Relaxed structures: Ti2Au

Superlattices of Ti2Au and Ti2Cd were built with (100) interfaces. Each has n planes of Au and then n of Cd, and n was varied. Each stands free: its atoms and lattice relaxed, so the two kinds of layer share one in-plane lattice. The two pure crystals are given unstrained, in the same structure.

Ti2Au (I4/mmm), relaxed in HSE06:
{"group": "I4/mmm", "cell": {"a": 3.009, "c": 11.194}, "sites": [["Au", "2a", 0, 0, 0], ["Ti", "4e", 0, 0, 0.3312]]}

Ti4CdAu (P4/mmm), 1 + 1 superlattice, relaxed in PBEsol:
{"group": "P4/mmm", "cell": {"a": 2.871, "c": 12.46}, "sites": [["Au", "1d", 0.5, 0.5, 0.5], ["Cd", "1a", 0, 0, 0], ["Ti", "2g", 0, 0, 0.3393], ["Ti", "2h", 0.5, 0.5, 0.1853]]}

Ti4CdAu (P4/mmm), 1 + 1 superlattice, relaxed in HSE06:
{"group": "P4/mmm", "cell": {"a": 2.917, "c": 12.445}, "sites": [["Au", "1d", 0.5, 0.5, 0.5], ["Cd", "1a", 0, 0, 0], ["Ti", "2g", 0, 0, 0.3408], ["Ti", "2h", 0.5, 0.5, 0.19]]}

Ti4CdAu (Pmmn), 2 + 2 superlattice, relaxed in PBEsol (doubtful: it relaxed to a cell whose proportions differ from the given one's by over 8%):
{"group": "Pmmn", "origin": 2, "cell": {"a": 2.907, "b": 12.08, "c": 5.809}, "sites": [["Au", "2a", 0.25, 0.25, 0.8745], ["Cd", "2a", 0.25, 0.25, 0.3776], ["Ti", "4e", 0.25, 0.5767, 0.3701], ["Ti", "4e", 0.25, 0.5802, 0.8805]]}

Ti4CdAu (Pmmn), 2 + 2 superlattice, relaxed in HSE06:
{"group": "Pmmn", "origin": 2, "cell": {"a": 3.042, "b": 11.387, "c": 6.049}, "sites": [["Au", "2a", 0.25, 0.25, 0.8758], ["Cd", "2a", 0.25, 0.25, 0.3788], ["Ti", "4e", 0.25, 0.576, 0.3703], ["Ti", "4e", 0.25, 0.581, 0.8802]]}

Ti2Cd (I4/mmm), relaxed in r2SCAN:
{"group": "I4/mmm", "cell": {"a": 2.843, "c": 13.486}, "sites": [["Cd", "2a", 0, 0, 0], ["Ti", "4e", 0, 0, 0.3228]]}

Ti2Cd (I4/mmm), relaxed in HSE06:
{"group": "I4/mmm", "cell": {"a": 2.844, "c": 13.533}, "sites": [["Cd", "2a", 0, 0, 0], ["Ti", "4e", 0, 0, 0.321]]}
